Relaxed structures from a DFT study of C2H6 adsorbed on Al-terminated Al3Ta(110)

They can include metastable forms and reference structures, such as a clean host or a free molecule. Learned potentials proposed many of the starting structures, and made any amorphous part.

A slab (Al66C2H6Ta18), relaxed in rev-vdW-DF2 with the first 48 atoms held:
92
Lattice="10.8783 0 0 -2.7196 12.8247 0 0 0 25" pbc="T T F"
Al 1.36 2.138 6
Al 4.079 2.138 6
Al 6.799 2.138 6
Al 9.518 2.138 6
Al -1.36 6.412 6
Al 1.36 6.412 6
Al 4.079 6.412 6
Al 6.799 6.412 6
Al -1.36 10.687 6
Al 1.36 10.687 6
Al 4.079 10.687 6
Al 6.799 10.687 6
Al 0 0 7.36
Ta 2.72 0 7.36
Al 5.439 0 7.36
Ta 8.159 0 7.36
Ta 0 4.275 7.36
Al 2.72 4.275 7.36
Ta 5.439 4.275 7.36
Al 8.159 4.275 7.36
Al 0 8.55 7.36
Ta 2.72 8.55 7.36
Al 5.439 8.55 7.36
Ta 8.159 8.55 7.36
Al 1.36 2.138 8.72
Al 4.079 2.138 8.72
Al 6.799 2.138 8.72
Al 9.518 2.138 8.72
Al -1.36 6.412 8.72
Al 1.36 6.412 8.72
Al 4.079 6.412 8.72
Al 6.799 6.412 8.72
Al -1.36 10.687 8.72
Al 1.36 10.687 8.72
Al 4.079 10.687 8.72
Al 6.799 10.687 8.72
Ta 0 0 10.079
Al 2.72 0 10.079
Ta 5.439 0 10.079
Al 8.159 0 10.079
Al 0 4.275 10.079
Ta 2.72 4.275 10.079
Al 5.439 4.275 10.079
Ta 8.159 4.275 10.079
Ta 0 8.55 10.079
Al 2.72 8.55 10.079
Ta 5.439 8.55 10.079
Al 8.159 8.55 10.079
Al 1.36 2.138 11.412
Al 4.079 2.137 11.413
Al 6.799 2.137 11.41
Al 9.519 2.137 11.413
Al -1.359 6.413 11.41
Al 1.36 6.412 11.413
Al 4.079 6.412 11.412
Al 6.799 6.413 11.412
Al -1.36 10.687 11.413
Al 1.36 10.687 11.412
Al 4.079 10.687 11.413
Al 6.799 10.687 11.411
Ta 2.719 0 12.79
Ta 8.159 0 12.79
Ta 0 4.275 12.788
Ta 5.439 4.274 12.787
Ta 2.719 8.55 12.79
Ta 8.159 8.55 12.79
Al 0 0 13.004
Al 5.439 0 13.005
Al 2.72 4.275 13.004
Al 8.159 4.275 13.002
Al 0 8.55 13.004
Al 5.439 8.55 13.003
Al 6.799 2.138 14.048
Al -1.36 6.412 14.049
Al 6.799 6.412 14.048
Al 1.359 2.139 14.051
Al 4.08 2.138 14.05
Al 9.518 2.138 14.051
Al 1.36 6.411 14.052
Al 4.08 6.412 14.051
Al -1.36 10.687 14.05
Al 1.36 10.687 14.05
Al 4.079 10.687 14.05
Al 6.799 10.687 14.05
H 8.414 4.272 16.328
H 5.95 4.258 16.946
H 6.701 2.711 17.379
C 8.086 4.399 17.373
C 6.704 3.791 17.598
H 8.092 5.478 17.591
H 8.847 3.928 18.013
H 6.373 3.917 18.64

A slab (Al66C2H6Ta18), relaxed in rev-vdW-DF2 with the first 48 atoms held:
92
Lattice="10.8783 0 0 -2.7196 12.8247 0 0 0 25" pbc="T T F"
Al 1.36 2.138 6
Al 4.079 2.138 6
Al 6.799 2.138 6
Al 9.518 2.138 6
Al -1.36 6.412 6
Al 1.36 6.412 6
Al 4.079 6.412 6
Al 6.799 6.412 6
Al -1.36 10.687 6
Al 1.36 10.687 6
Al 4.079 10.687 6
Al 6.799 10.687 6
Al 0 0 7.36
Ta 2.72 0 7.36
Al 5.439 0 7.36
Ta 8.159 0 7.36
Ta 0 4.275 7.36
Al 2.72 4.275 7.36
Ta 5.439 4.275 7.36
Al 8.159 4.275 7.36
Al 0 8.55 7.36
Ta 2.72 8.55 7.36
Al 5.439 8.55 7.36
Ta 8.159 8.55 7.36
Al 1.36 2.138 8.72
Al 4.079 2.138 8.72
Al 6.799 2.138 8.72
Al 9.518 2.138 8.72
Al -1.36 6.412 8.72
Al 1.36 6.412 8.72
Al 4.079 6.412 8.72
Al 6.799 6.412 8.72
Al -1.36 10.687 8.72
Al 1.36 10.687 8.72
Al 4.079 10.687 8.72
Al 6.799 10.687 8.72
Ta 0 0 10.079
Al 2.72 0 10.079
Ta 5.439 0 10.079
Al 8.159 0 10.079
Al 0 4.275 10.079
Ta 2.72 4.275 10.079
Al 5.439 4.275 10.079
Ta 8.159 4.275 10.079
Ta 0 8.55 10.079
Al 2.72 8.55 10.079
Ta 5.439 8.55 10.079
Al 8.159 8.55 10.079
Al 1.36 2.137 11.412
Al 4.079 2.137 11.413
Al 6.799 2.138 11.411
Al 9.518 2.138 11.413
Al -1.36 6.412 11.412
Al 1.36 6.412 11.413
Al 4.079 6.412 11.41
Al 6.799 6.412 11.413
Al -1.36 10.687 11.413
Al 1.36 10.688 11.412
Al 4.079 10.688 11.412
Al 6.799 10.688 11.411
Ta 2.719 0 12.79
Ta 8.159 0 12.79
Ta 0 4.275 12.79
Ta 5.439 4.274 12.79
Ta 2.719 8.55 12.786
Ta 8.159 8.55 12.789
Al 0 0 13.004
Al 5.439 0 13.003
Al 2.719 4.275 13.004
Al 8.159 4.275 13.004
Al 0 8.55 13.004
Al 5.439 8.55 13.002
Al 1.36 6.413 14.05
Al 4.079 6.413 14.047
Al 4.079 10.687 14.048
Al 6.799 10.687 14.049
Al 1.36 2.138 14.05
Al 4.079 2.137 14.05
Al 6.799 2.137 14.05
Al 9.518 2.138 14.05
Al -1.36 6.413 14.051
Al 6.798 6.413 14.051
Al -1.36 10.686 14.051
Al 1.36 10.687 14.051
H 5.519 8.511 16.33
H 3.055 8.585 16.94
H 3.755 7.027 17.414
C 5.193 8.67 17.372
C 3.792 8.111 17.606
H 5.233 9.752 17.567
H 5.936 8.188 18.023
H 3.462 8.273 18.643

A slab (Al66C2H6Ta18), relaxed in rev-vdW-DF2 with the first 48 atoms held:
92
Lattice="10.8783 0 0 -2.7196 12.8247 0 0 0 25" pbc="T T F"
Al 1.36 2.138 6
Al 4.079 2.138 6
Al 6.799 2.138 6
Al 9.518 2.138 6
Al -1.36 6.412 6
Al 1.36 6.412 6
Al 4.079 6.412 6
Al 6.799 6.412 6
Al -1.36 10.687 6
Al 1.36 10.687 6
Al 4.079 10.687 6
Al 6.799 10.687 6
Al 0 0 7.36
Ta 2.72 0 7.36
Al 5.439 0 7.36
Ta 8.159 0 7.36
Ta 0 4.275 7.36
Al 2.72 4.275 7.36
Ta 5.439 4.275 7.36
Al 8.159 4.275 7.36
Al 0 8.55 7.36
Ta 2.72 8.55 7.36
Al 5.439 8.55 7.36
Ta 8.159 8.55 7.36
Al 1.36 2.138 8.72
Al 4.079 2.138 8.72
Al 6.799 2.138 8.72
Al 9.518 2.138 8.72
Al -1.36 6.412 8.72
Al 1.36 6.412 8.72
Al 4.079 6.412 8.72
Al 6.799 6.412 8.72
Al -1.36 10.687 8.72
Al 1.36 10.687 8.72
Al 4.079 10.687 8.72
Al 6.799 10.687 8.72
Ta 0 0 10.079
Al 2.72 0 10.079
Ta 5.439 0 10.079
Al 8.159 0 10.079
Al 0 4.275 10.079
Ta 2.72 4.275 10.079
Al 5.439 4.275 10.079
Ta 8.159 4.275 10.079
Ta 0 8.55 10.079
Al 2.72 8.55 10.079
Ta 5.439 8.55 10.079
Al 8.159 8.55 10.079
Al 1.36 2.137 11.412
Al 4.079 2.137 11.413
Al 6.799 2.137 11.411
Al 9.518 2.137 11.413
Al -1.36 6.412 11.412
Al 1.36 6.412 11.411
Al 4.079 6.412 11.412
Al 6.799 6.412 11.413
Al -1.36 10.688 11.412
Al 1.36 10.687 11.411
Al 4.079 10.687 11.413
Al 6.799 10.687 11.412
Ta 2.719 -0.001 12.79
Ta 8.159 0 12.79
Ta 0 4.274 12.79
Ta 5.439 4.275 12.79
Ta 2.719 8.549 12.787
Ta 8.158 8.55 12.788
Al 0 0 13.003
Al 5.439 -0.001 13.004
Al 2.72 4.274 13.004
Al 8.159 4.275 13.004
Al 5.439 8.55 13.004
Al 0 8.55 13.002
Al 1.359 6.412 14.046
Al 4.079 6.413 14.05
Al -1.36 10.687 14.049
Al 1.359 10.686 14.05
Al 1.36 2.137 14.051
Al 4.079 2.137 14.05
Al 6.799 2.137 14.05
Al 9.518 2.137 14.05
Al -1.36 6.413 14.05
Al 6.799 6.413 14.052
Al 4.079 10.686 14.052
Al 6.798 10.686 14.051
H -0.242 8.52 16.324
H 2.197 8.294 16.99
H 1.318 6.801 17.371
C 0.07 8.592 17.379
C 1.395 7.873 17.615
H 0.143 9.662 17.628
H -0.738 8.164 17.99
H 1.714 7.947 18.665

A slab (Al66C2H6Ta18), relaxed in rev-vdW-DF2 with the first 48 atoms held:
92
Lattice="10.8783 0 0 -2.7196 12.8247 0 0 0 25" pbc="T T F"
Al 1.36 2.138 6
Al 4.079 2.138 6
Al 6.799 2.138 6
Al 9.518 2.138 6
Al -1.36 6.412 6
Al 1.36 6.412 6
Al 4.079 6.412 6
Al 6.799 6.412 6
Al -1.36 10.687 6
Al 1.36 10.687 6
Al 4.079 10.687 6
Al 6.799 10.687 6
Al 0 0 7.36
Ta 2.72 0 7.36
Al 5.439 0 7.36
Ta 8.159 0 7.36
Ta 0 4.275 7.36
Al 2.72 4.275 7.36
Ta 5.439 4.275 7.36
Al 8.159 4.275 7.36
Al 0 8.55 7.36
Ta 2.72 8.55 7.36
Al 5.439 8.55 7.36
Ta 8.159 8.55 7.36
Al 1.36 2.138 8.72
Al 4.079 2.138 8.72
Al 6.799 2.138 8.72
Al 9.518 2.138 8.72
Al -1.36 6.412 8.72
Al 1.36 6.412 8.72
Al 4.079 6.412 8.72
Al 6.799 6.412 8.72
Al -1.36 10.687 8.72
Al 1.36 10.687 8.72
Al 4.079 10.687 8.72
Al 6.799 10.687 8.72
Ta 0 0 10.079
Al 2.72 0 10.079
Ta 5.439 0 10.079
Al 8.159 0 10.079
Al 0 4.275 10.079
Ta 2.72 4.275 10.079
Al 5.439 4.275 10.079
Ta 8.159 4.275 10.079
Ta 0 8.55 10.079
Al 2.72 8.55 10.079
Ta 5.439 8.55 10.079
Al 8.159 8.55 10.079
Al 1.36 2.138 11.412
Al 4.079 2.137 11.413
Al 6.799 2.138 11.411
Al 9.518 2.138 11.413
Al -1.36 6.412 11.412
Al 1.36 6.412 11.413
Al 4.079 6.412 11.411
Al 6.799 6.412 11.412
Al -1.36 10.687 11.413
Al 1.36 10.687 11.412
Al 4.079 10.687 11.413
Al 6.799 10.688 11.409
Ta 2.72 0 12.79
Ta 8.159 0 12.79
Ta 0 4.275 12.79
Ta 5.439 4.275 12.79
Ta 2.719 8.55 12.788
Ta 8.159 8.551 12.787
Al 0 0.001 13.005
Al 5.439 0 13.004
Al 2.719 4.275 13.004
Al 8.159 4.275 13.004
Al 0 8.55 13.004
Al 5.439 8.549 13.002
Al 4.079 6.412 14.049
Al 6.799 6.413 14.05
Al -1.36 10.686 14.05
Al 6.799 10.687 14.046
Al 1.36 2.138 14.05
Al 4.079 2.138 14.05
Al 6.799 2.138 14.05
Al 9.518 2.138 14.05
Al -1.361 6.414 14.052
Al 1.359 6.413 14.051
Al 1.36 10.686 14.051
Al 4.08 10.687 14.05
H 5.223 8.531 16.313
H 7.639 8.85 17.024
H 6.715 10.339 17.306
C 5.511 8.52 17.377
C 6.812 9.283 17.607
H 5.603 7.466 17.682
H 4.677 8.958 17.946
H 7.106 9.271 18.668

A slab (Al66C2H6Ta18), relaxed in rev-vdW-DF2 with the first 48 atoms held:
92
Lattice="10.8783 0 0 -2.7196 12.8247 0 0 0 25" pbc="T T F"
Al 1.36 2.138 6
Al 4.079 2.138 6
Al 6.799 2.138 6
Al 9.518 2.138 6
Al -1.36 6.412 6
Al 1.36 6.412 6
Al 4.079 6.412 6
Al 6.799 6.412 6
Al -1.36 10.687 6
Al 1.36 10.687 6
Al 4.079 10.687 6
Al 6.799 10.687 6
Al 0 0 7.36
Ta 2.72 0 7.36
Al 5.439 0 7.36
Ta 8.159 0 7.36
Ta 0 4.275 7.36
Al 2.72 4.275 7.36
Ta 5.439 4.275 7.36
Al 8.159 4.275 7.36
Al 0 8.55 7.36
Ta 2.72 8.55 7.36
Al 5.439 8.55 7.36
Ta 8.159 8.55 7.36
Al 1.36 2.138 8.72
Al 4.079 2.138 8.72
Al 6.799 2.138 8.72
Al 9.518 2.138 8.72
Al -1.36 6.412 8.72
Al 1.36 6.412 8.72
Al 4.079 6.412 8.72
Al 6.799 6.412 8.72
Al -1.36 10.687 8.72
Al 1.36 10.687 8.72
Al 4.079 10.687 8.72
Al 6.799 10.687 8.72
Ta 0 0 10.079
Al 2.72 0 10.079
Ta 5.439 0 10.079
Al 8.159 0 10.079
Al 0 4.275 10.079
Ta 2.72 4.275 10.079
Al 5.439 4.275 10.079
Ta 8.159 4.275 10.079
Ta 0 8.55 10.079
Al 2.72 8.55 10.079
Ta 5.439 8.55 10.079
Al 8.159 8.55 10.079
Al 1.36 2.138 11.41
Al 4.079 2.138 11.413
Al 6.799 2.137 11.412
Al 9.518 2.138 11.413
Al -1.36 6.412 11.411
Al 1.36 6.412 11.413
Al 4.079 6.412 11.412
Al 6.799 6.412 11.413
Al -1.36 10.687 11.412
Al 1.36 10.687 11.412
Al 4.079 10.687 11.413
Al 6.799 10.687 11.411
Ta 2.72 0.001 12.787
Ta 8.159 0 12.788
Ta 0 4.276 12.79
Ta 5.439 4.275 12.79
Ta 2.72 8.55 12.79
Ta 8.159 8.55 12.79
Al 0 0 13.002
Al 5.439 0 13.004
Al 2.72 4.276 13.004
Al 8.159 4.275 13.004
Al 0 8.55 13.004
Al 5.439 8.55 13.004
Al 1.36 2.138 14.046
Al 4.079 2.137 14.05
Al -1.36 10.688 14.049
Al 6.799 10.688 14.049
Al 6.799 2.137 14.051
Al 9.519 2.137 14.051
Al -1.36 6.413 14.05
Al 1.36 6.413 14.05
Al 4.08 6.413 14.05
Al 6.799 6.413 14.05
Al 1.359 10.688 14.052
Al 4.079 10.688 14.051
H 10.756 0.035 16.331
H 2.339 0.101 16.951
H 1.557 1.631 17.389
C -2.513 12.74 17.377
C 1.576 0.55 17.604
H 8.382 11.661 17.594
H 10.315 0.371 18.017
H 1.909 0.428 18.645
